Relaxed structures from a DFT study of an adlayer of atomic Zn on Co(0001)

They can include metastable forms and reference structures, such as a clean host or a free molecule. Learned potentials proposed many of the starting structures, and made any amorphous part.

A slab (Co64Zn16, net moment 98.6 μB), relaxed in rev-vdW-DF2 with the first 32 atoms held:
80
Lattice="9.913 0 0 -4.9565 8.5849 0 0 0 20" pbc="T T F"
Co 0 1.431 6
Co 2.478 1.431 6
Co 4.957 1.431 6
Co 7.435 1.431 6
Co -1.239 3.577 6
Co 1.239 3.577 6
Co 3.717 3.577 6
Co 6.196 3.577 6
Co -2.478 5.723 6
Co 0 5.723 6
Co 2.478 5.723 6
Co 4.957 5.723 6
Co -3.717 7.87 6
Co -1.239 7.87 6
Co 1.239 7.87 6
Co 3.717 7.87 6
Co 1.239 0.715 8.001
Co 3.717 0.715 8.001
Co 6.196 0.715 8.001
Co 8.674 0.715 8.001
Co 0 2.862 8.001
Co 2.478 2.862 8.001
Co 4.957 2.862 8.001
Co 7.435 2.862 8.001
Co -1.239 5.008 8.001
Co 1.239 5.008 8.001
Co 3.717 5.008 8.001
Co 6.196 5.008 8.001
Co -2.478 7.154 8.001
Co 0 7.154 8.001
Co 2.478 7.154 8.001
Co 4.957 7.154 8.001
Co 0 1.43 10.03
Co 2.478 1.43 10.03
Co 4.956 1.43 10.03
Co 7.434 1.43 10.03
Co -1.239 3.576 10.03
Co 1.239 3.576 10.03
Co 3.717 3.576 10.03
Co 6.195 3.576 10.03
Co -2.479 5.723 10.03
Co 0 5.723 10.03
Co 2.478 5.722 10.03
Co 4.956 5.723 10.03
Co -3.718 7.869 10.03
Co -1.239 7.869 10.03
Co 1.239 7.869 10.03
Co 3.717 7.869 10.03
Co 1.24 0.713 11.983
Co 3.718 0.713 11.983
Co 6.196 0.713 11.983
Co 8.674 0.713 11.983
Co 0.001 2.859 11.983
Co 2.479 2.859 11.983
Co 4.957 2.859 11.983
Co 7.435 2.859 11.983
Co -1.239 5.005 11.983
Co 1.24 5.005 11.983
Co 3.718 5.006 11.983
Co 6.196 5.005 11.984
Co -2.478 7.152 11.983
Co 0.001 7.152 11.983
Co 2.479 7.152 11.983
Co 4.957 7.152 11.983
Zn 0.001 1.428 14.203
Zn 2.479 1.428 14.201
Zn 4.957 1.428 14.203
Zn 7.435 1.428 14.203
Zn -1.238 3.575 14.202
Zn 1.24 3.575 14.202
Zn 3.718 3.575 14.201
Zn 6.196 3.574 14.202
Zn -2.478 5.721 14.203
Zn 0.001 5.721 14.201
Zn 2.479 5.721 14.203
Zn 4.957 5.721 14.203
Zn -3.717 7.867 14.202
Zn -1.238 7.867 14.203
Zn 1.24 7.867 14.202
Zn 3.718 7.867 14.202

A slab (Co64Zn16, net moment 98.6 μB), relaxed in rev-vdW-DF2 with the first 32 atoms held:
80
Lattice="9.913 0 0 -4.9565 8.5849 0 0 0 20" pbc="T T F"
Co 0 1.431 6
Co 2.478 1.431 6
Co 4.957 1.431 6
Co 7.435 1.431 6
Co -1.239 3.577 6
Co 1.239 3.577 6
Co 3.717 3.577 6
Co 6.196 3.577 6
Co -2.478 5.723 6
Co 0 5.723 6
Co 2.478 5.723 6
Co 4.957 5.723 6
Co -3.717 7.87 6
Co -1.239 7.87 6
Co 1.239 7.87 6
Co 3.717 7.87 6
Co 1.239 0.715 8.001
Co 3.717 0.715 8.001
Co 6.196 0.715 8.001
Co 8.674 0.715 8.001
Co 0 2.862 8.001
Co 2.478 2.862 8.001
Co 4.957 2.862 8.001
Co 7.435 2.862 8.001
Co -1.239 5.008 8.001
Co 1.239 5.008 8.001
Co 3.717 5.008 8.001
Co 6.196 5.008 8.001
Co -2.478 7.154 8.001
Co 0 7.154 8.001
Co 2.478 7.154 8.001
Co 4.957 7.154 8.001
Co 0.004 1.433 10.034
Co 2.483 1.433 10.034
Co 4.961 1.433 10.034
Co 7.439 1.433 10.034
Co -1.235 3.579 10.034
Co 1.243 3.579 10.034
Co 3.722 3.579 10.033
Co 6.2 3.579 10.034
Co -2.474 5.726 10.034
Co 0.005 5.726 10.033
Co 2.482 5.726 10.034
Co 4.961 5.726 10.034
Co -3.713 7.871 10.034
Co -1.235 7.872 10.034
Co 1.243 7.872 10.034
Co 3.721 7.872 10.033
Co 1.241 0.716 11.985
Co 3.72 0.716 11.986
Co 6.198 0.716 11.986
Co 8.676 0.716 11.985
Co 0.002 2.863 11.986
Co 2.481 2.862 11.985
Co 4.958 2.862 11.985
Co 7.436 2.863 11.985
Co -1.238 5.009 11.985
Co 1.241 5.01 11.986
Co 3.72 5.009 11.985
Co 6.197 5.009 11.986
Co -2.476 7.155 11.986
Co 0.002 7.154 11.986
Co 2.479 7.155 11.986
Co 4.958 7.155 11.985
Zn 0 -0.001 14.202
Zn 2.478 -0.001 14.201
Zn 4.956 -0.001 14.199
Zn 7.435 -0.001 14.202
Zn -1.24 2.146 14.198
Zn 1.239 2.146 14.199
Zn 3.717 2.146 14.204
Zn 6.196 2.145 14.201
Zn -2.478 4.292 14.204
Zn 0 4.292 14.201
Zn 2.478 4.292 14.198
Zn 4.956 4.292 14.201
Zn -3.718 6.438 14.2
Zn -1.24 6.438 14.204
Zn 1.239 6.438 14.205
Zn 3.717 6.438 14.201
